Relaxed structures: Pnma SrSnO3(010) on Fd-3m ZnGa2O4(100)

1 cell of SrSnO3(010) on 1 of ZnGa2O4(100), with [001] along [011]; the film is strained by +2.9% and +2.9% in the plane and −1.7% along its normal. The learned potential PET-MAD placed the film on the substrate, for up to three pairs of terminations. DFT then relaxed up to 6 Å on each side of the interface, with the rest of the substrate held and the rest of the film rigid, and the same atoms of each slab alone.

The interface (18 Ga, 66 O, 10 Sn, 10 Sr and 9 Zn atoms), relaxed in r2SCAN+rVV10:
113
Lattice="5.8848 0 0 0 5.8848 0 0 0 51.84" pbc="T T F"
O 1.332 3.342 6.614
O 4.409 5.254 7.003
Ga 5.814 4.226 7.086
Zn 2.412 2.984 8.082
Ga 4.343 5.882 8.803
O 5.83 1.241 8.932
O 2.846 1.336 9.02
O 0.041 4.487 9.018
Ga 1.335 0.024 9.248
O 2.821 4.586 9.158
Zn 5.871 2.815 10.085
O 4.246 0.009 10.964
O 1.597 0.03 11.126
Ga 2.969 1.47 11.115
Ga 2.954 4.426 11.116
O 1.618 2.926 11.2
O 4.271 2.94 11.2
Zn 5.804 0 12.16
O 2.942 1.605 13.095
O 2.942 4.279 13.095
Ga 1.471 2.942 13.19
Ga 4.414 2.942 13.19
O 0 1.605 13.285
O 0 4.279 13.285
Zn 2.942 0 14.23
O 1.337 2.942 15.176
O 4.548 2.942 15.176
Ga 0 1.471 15.271
Ga 0 4.414 15.271
O 1.337 0 15.366
O 4.548 0 15.366
Zn 2.942 2.942 16.311
O 0 1.337 17.256
O 0 4.548 17.256
Ga 1.471 0 17.351
Ga 4.414 0 17.351
O 2.942 1.337 17.446
O 2.942 4.548 17.446
Zn 0 2.942 18.392
O 1.605 0 19.337
O 4.279 0 19.337
Ga 2.942 1.471 19.432
Ga 2.942 4.414 19.432
O 1.605 2.942 19.527
O 4.279 2.942 19.527
Zn 5.878 5.853 20.45
O 2.95 1.598 21.431
O 2.938 4.287 21.44
O 5.847 1.602 21.523
Ga 1.468 2.921 21.481
Ga 4.403 2.973 21.513
O 0.02 4.263 21.587
Zn 2.988 0.008 22.656
Ga 5.818 1.379 23.434
O 1.283 2.853 23.408
O 4.594 2.937 23.564
Ga 0.082 4.415 23.581
O 4.666 5.795 23.631
O 1.324 0.076 23.814
Zn 2.902 2.913 24.595
O 3.174 1.286 25.575
O 1.68 4.105 25.552
Ga 1.791 0.097 25.866
O 0.156 0.105 26.848
Sn 4.252 1.17 27.34
O 5.38 2.869 27.296
Sn 1.285 3.754 27.484
O 2.767 5.461 27.573
O 2.671 2.426 28.026
O 4.673 0.805 29.311
Sr 4.179 4.044 29.337
Sr 1.297 0.877 29.399
O 0.826 4.194 29.373
O 2.877 2.567 31.05
O 2.687 5.489 31.07
Sn 4.242 0.975 31.311
Sn 1.301 3.914 31.337
O 5.832 2.346 31.556
O 5.617 5.309 31.67
Sr 1.277 0.836 33.301
O 3.812 1.088 33.301
Sr 4.278 3.786 33.301
O 1.734 4.057 33.3
O 0.004 2.306 34.991
O 5.549 5.25 35.003
Sn 4.246 1.003 35.286
Sn 1.305 3.944 35.287
O 2.946 2.642 35.569
O 2.606 5.581 35.585
O 4.679 0.922 37.272
Sr 1.326 1.167 37.272
O 0.875 3.832 37.273
Sr 4.219 4.105 37.273
O 2.946 2.644 38.975
O 2.609 5.579 38.961
Sn 4.246 1.002 39.258
Sn 1.305 3.945 39.257
O 5.549 5.251 39.54
O 0.001 2.308 39.555
Sr 1.278 0.827 41.203
O 3.808 1.109 41.24
Sr 4.271 3.77 41.202
O 1.742 4.065 41.239
O 0.031 2.287 42.914
O 5.522 5.23 42.918
Sn 4.233 1.023 43.231
Sn 1.319 3.966 43.231
O 2.984 2.691 43.477
O 2.567 5.633 43.487
Sr 1.175 1.232 44.978
Sr 4.376 4.171 44.976
O 4.615 0.875 45.203
O 0.939 3.812 45.203

The strained slab of Pnma SrSnO3(010) alone (30 O, 10 Sn and 10 Sr atoms), relaxed in r2SCAN+rVV10:
50
Lattice="5.8848 0 0 0 5.8848 0 0 0 32" pbc="T T F"
O 5.786 2.421 7.01
O 5.67 5.366 7.035
Sn 4.294 1.018 7.184
Sn 1.274 3.957 7.185
O 2.823 2.511 7.369
O 2.745 5.452 7.373
Sr 1.313 1.084 9.049
O 4.631 0.945 9.143
O 0.936 3.855 9.144
Sr 4.252 4.024 9.054
O 2.949 2.62 10.826
O 2.618 5.561 10.809
Sn 4.241 0.979 11.123
Sn 1.325 3.921 11.123
O 5.882 2.303 11.4
O 5.566 5.244 11.385
Sr 1.284 0.823 13.095
O 3.819 1.075 13.095
Sr 4.284 3.774 13.094
O 1.74 4.045 13.094
O 0.011 2.293 14.784
O 5.555 5.238 14.797
Sn 4.252 0.99 15.079
Sn 1.311 3.932 15.081
O 2.953 2.63 15.362
O 2.612 5.569 15.378
O 4.686 0.91 17.066
Sr 1.333 1.155 17.065
O 0.882 3.82 17.066
Sr 4.226 4.093 17.066
O 2.953 2.631 18.769
O 2.616 5.567 18.755
Sn 4.252 0.99 19.052
Sn 1.311 3.932 19.05
O 0.007 2.296 19.349
O 5.556 5.239 19.334
Sr 1.285 0.815 20.996
O 3.814 1.097 21.034
Sr 4.277 3.758 20.995
O 1.748 4.052 21.033
O 0.038 2.275 22.707
O 5.529 5.218 22.712
Sn 4.239 1.01 23.025
Sn 1.326 3.953 23.024
O 2.991 2.679 23.27
O 2.574 5.62 23.281
Sr 1.182 1.219 24.771
Sr 4.382 4.159 24.77
O 4.622 0.863 24.996
O 0.946 3.8 24.996

The interface (18 Ga, 66 O, 10 Sn, 10 Sr and 9 Zn atoms), relaxed in r2SCAN+rVV10:
113
Lattice="5.8848 0 0 0 5.8848 0 0 0 51.84" pbc="T T F"
O 1.43 2.676 6.697
O 4.224 3.878 6.716
Ga 5.842 3.439 7.059
Zn 2.922 2.997 7.752
O 0.058 4.543 8.806
O 5.827 1.24 8.854
O 2.95 1.308 8.978
Ga 4.431 5.833 9.003
Ga 1.42 0.058 9.057
O 2.896 4.616 9.06
Zn 0.006 2.873 9.983
O 1.605 0.027 10.99
Ga 2.963 1.48 11.015
Ga 2.927 4.418 11.034
O 4.273 5.873 10.962
O 1.61 2.937 11.112
O 4.279 2.945 11.109
Zn 5.872 0.001 12.098
O 2.942 1.605 13.01
O 2.942 4.279 13.01
Ga 1.471 2.942 13.105
Ga 4.414 2.942 13.105
O 0 1.605 13.2
O 0 4.279 13.2
Zn 2.942 0 14.145
O 1.337 2.942 15.091
O 4.548 2.942 15.091
Ga 0 1.471 15.186
Ga 0 4.414 15.186
O 1.337 0 15.281
O 4.548 0 15.281
Zn 2.942 2.942 16.226
O 0 1.337 17.171
O 0 4.548 17.171
Ga 1.471 0 17.266
Ga 4.414 0 17.266
O 2.942 1.337 17.361
O 2.942 4.548 17.361
Zn 0 2.942 18.306
O 1.605 0 19.252
O 4.279 0 19.252
Ga 2.942 1.471 19.347
Ga 2.942 4.414 19.347
O 1.605 2.942 19.442
O 4.279 2.942 19.442
Zn 5.878 0.032 20.364
O 2.95 4.287 21.347
O 2.938 1.599 21.355
Ga 4.404 2.913 21.428
Ga 1.468 2.964 21.396
O 5.847 4.284 21.438
O 0.02 1.622 21.502
Zn 2.988 5.877 22.571
O 1.284 3.031 23.323
Ga 5.819 4.505 23.349
O 4.667 0.09 23.544
Ga 0.083 1.47 23.496
O 4.594 2.948 23.479
O 1.324 5.81 23.729
Zn 2.903 2.973 24.511
O 1.683 1.78 25.469
O 3.176 4.599 25.494
Ga 1.793 5.789 25.782
O 0.157 5.779 26.762
O 5.386 3.018 27.22
Sn 4.255 4.716 27.257
Sn 1.291 2.131 27.402
O 2.769 0.424 27.49
O 2.675 3.459 27.942
O 4.675 5.087 29.229
O 0.832 1.687 29.291
Sr 4.184 1.841 29.254
Sr 1.301 5.006 29.318
O 2.688 0.394 30.998
O 2.882 3.317 30.959
Sn 4.246 4.91 31.228
Sn 1.305 1.971 31.253
O 5.838 3.542 31.466
O 5.621 0.578 31.593
O 1.743 1.856 33.218
Sr 4.278 2.108 33.218
O 3.821 4.772 33.218
Sr 1.277 5.043 33.218
O 5.551 0.638 34.908
O 0.006 3.579 34.92
Sn 1.309 1.941 35.203
Sn 4.25 4.885 35.204
O 2.609 0.301 35.486
O 2.949 3.248 35.502
Sr 4.229 1.776 37.189
O 0.876 2.022 37.189
Sr 1.336 4.724 37.19
O 4.68 4.997 37.19
O 2.608 0.3 38.892
O 2.946 3.25 38.878
Sn 1.309 1.941 39.175
Sn 4.25 4.884 39.174
O 5.554 0.635 39.472
O 0.006 3.578 39.457
Sr 4.277 2.116 41.12
Sr 1.284 5.059 41.119
O 1.748 1.835 41.158
O 3.813 4.764 41.157
O 5.524 0.657 42.831
O 0.033 3.598 42.835
Sn 1.322 1.921 43.148
Sn 4.236 4.863 43.148
O 2.571 0.253 43.394
O 2.988 3.196 43.404
Sr 4.38 1.712 44.895
Sr 1.179 4.657 44.893
O 0.94 2.069 45.12
O 4.616 5.016 45.12

The interface (18 Ga, 66 O, 10 Sn, 10 Sr and 9 Zn atoms), relaxed in r2SCAN+rVV10:
113
Lattice="5.8848 0 0 0 5.8848 0 0 0 51.84" pbc="T T F"
O 1.43 2.676 6.673
O 4.224 3.878 6.693
Ga 5.842 3.439 7.036
Zn 2.922 2.997 7.729
O 5.827 1.24 8.831
O 0.058 4.543 8.782
Ga 1.42 0.058 9.034
O 2.95 1.308 8.955
O 2.896 4.616 9.037
Ga 4.431 5.833 8.979
Zn 0.006 2.873 9.96
O 4.273 5.873 10.939
O 1.605 0.027 10.967
Ga 2.963 1.48 10.992
Ga 2.927 4.418 11.01
O 1.61 2.937 11.089
O 4.279 2.945 11.086
Zn 5.872 0.001 12.075
O 2.942 1.605 12.987
O 2.942 4.279 12.987
Ga 1.471 2.942 13.082
Ga 4.414 2.942 13.082
O 0 1.605 13.177
O 0 4.279 13.177
Zn 2.942 0 14.122
O 1.337 2.942 15.067
O 4.548 2.942 15.067
Ga 0 1.471 15.162
Ga 0 4.414 15.162
O 1.337 0 15.257
O 4.548 0 15.257
Zn 2.942 2.942 16.203
O 0 1.337 17.148
O 0 4.548 17.148
Ga 1.471 0 17.243
Ga 4.414 0 17.243
O 2.942 1.337 17.338
O 2.942 4.548 17.338
Zn 0 2.942 18.283
O 1.605 0 19.229
O 4.279 0 19.229
Ga 2.942 1.471 19.324
Ga 2.942 4.414 19.324
O 1.605 2.942 19.419
O 4.279 2.942 19.419
Zn 0.001 5.883 20.326
O 2.947 1.594 21.33
O 2.945 4.29 21.331
O 0.013 1.61 21.43
Ga 1.495 2.936 21.411
Ga 4.41 2.949 21.381
O 0.026 4.271 21.43
Zn 2.982 0.002 22.564
Ga 5.845 1.43 23.351
O 1.271 2.933 23.41
O 4.601 2.946 23.357
Ga 0.001 4.444 23.355
O 4.657 5.86 23.538
O 1.287 0.021 23.702
Zn 3.07 2.946 24.587
Ga 1.923 0.056 25.592
O 3.067 1.417 25.64
O 2.711 4.362 25.719
O 0.95 0.275 27.125
O 5.05 3.245 27.235
Sr 4.452 5.731 27.277
Sr 1.588 2.877 27.391
O 3.18 1.407 28.875
O 2.868 4.403 28.909
Sn 4.556 3.044 29.138
Sn 1.552 0.113 29.201
O 0.291 1.727 29.522
O 5.855 4.708 29.535
O 4.104 2.95 31.129
O 2.041 0.024 31.173
Sr 4.548 0.284 31.171
Sr 1.573 3.23 31.185
O 0.288 1.758 32.848
O 5.833 4.703 32.835
Sn 1.591 0.121 33.13
Sn 4.532 3.064 33.131
O 3.231 1.427 33.429
O 2.891 4.366 33.413
O 1.158 0.202 35.116
Sr 1.618 2.903 35.117
O 4.962 3.176 35.117
Sr 4.511 5.841 35.116
O 3.228 1.429 36.806
O 2.89 4.365 36.819
Sn 1.591 0.121 37.102
Sn 4.532 3.064 37.101
O 0.288 1.757 37.384
O 5.836 4.7 37.399
O 2.025 0.036 39.088
Sr 4.56 0.288 39.087
O 4.103 2.951 39.087
Sr 1.559 3.222 39.087
O 0.288 1.758 40.79
O 5.833 4.703 40.777
Sn 1.602 0.13 41.061
Sn 4.519 3.074 41.061
O 2.876 4.354 41.347
O 3.245 1.415 41.369
O 1.217 0.164 43.037
O 4.905 3.141 43.037
Sr 4.543 0.033 43.145
Sr 1.584 2.974 43.138
O 3.084 1.556 44.819
O 3.034 4.493 44.821
Sn 1.556 0.091 45.004
Sn 4.565 3.04 45.002
O 0.149 1.605 45.141
O 0.082 4.553 45.171

The strained slab of Pnma SrSnO3(010) alone (30 O, 10 Sn and 10 Sr atoms), relaxed in r2SCAN+rVV10:
50
Lattice="5.8848 0 0 0 5.8848 0 0 0 32" pbc="T T F"
O 1.228 0.253 7.011
O 4.927 3.198 7.011
Sr 1.476 2.818 7.234
Sr 4.681 5.759 7.233
O 3.289 1.363 8.725
O 2.865 4.305 8.732
Sn 1.62 0.089 8.976
Sn 4.535 3.031 8.976
O 0.327 1.766 9.297
O 5.828 4.708 9.3
O 2.042 0.007 10.972
Sr 4.574 0.287 11.004
O 4.115 2.937 10.973
Sr 1.581 3.228 11.005
O 0.304 1.75 12.668
O 5.849 4.694 12.655
Sn 1.607 0.112 12.951
Sn 4.548 3.056 12.952
O 3.247 1.419 13.249
O 2.907 4.357 13.233
O 1.174 0.193 14.937
Sr 1.634 2.895 14.937
O 4.978 3.168 14.937
Sr 4.527 5.832 14.936
O 3.244 1.421 16.626
O 2.906 4.356 16.64
Sn 1.607 0.112 16.923
Sn 4.548 3.055 16.922
O 0.303 1.748 17.205
O 5.852 4.691 17.22
O 2.04 0.027 18.908
Sr 4.576 0.279 18.908
O 4.119 2.943 18.907
Sr 1.575 3.214 18.908
O 0.304 1.75 20.61
O 5.849 4.694 20.598
Sn 1.618 0.121 20.882
Sn 4.534 3.065 20.882
O 3.26 1.407 21.189
O 2.892 4.346 21.168
O 1.232 0.156 22.858
O 4.921 3.132 22.858
Sr 4.559 0.025 22.966
Sr 1.6 2.965 22.959
O 3.099 1.547 24.639
O 3.05 4.485 24.642
Sn 1.571 0.083 24.824
Sn 4.581 3.031 24.822
O 0.165 1.597 24.961
O 0.097 4.544 24.992
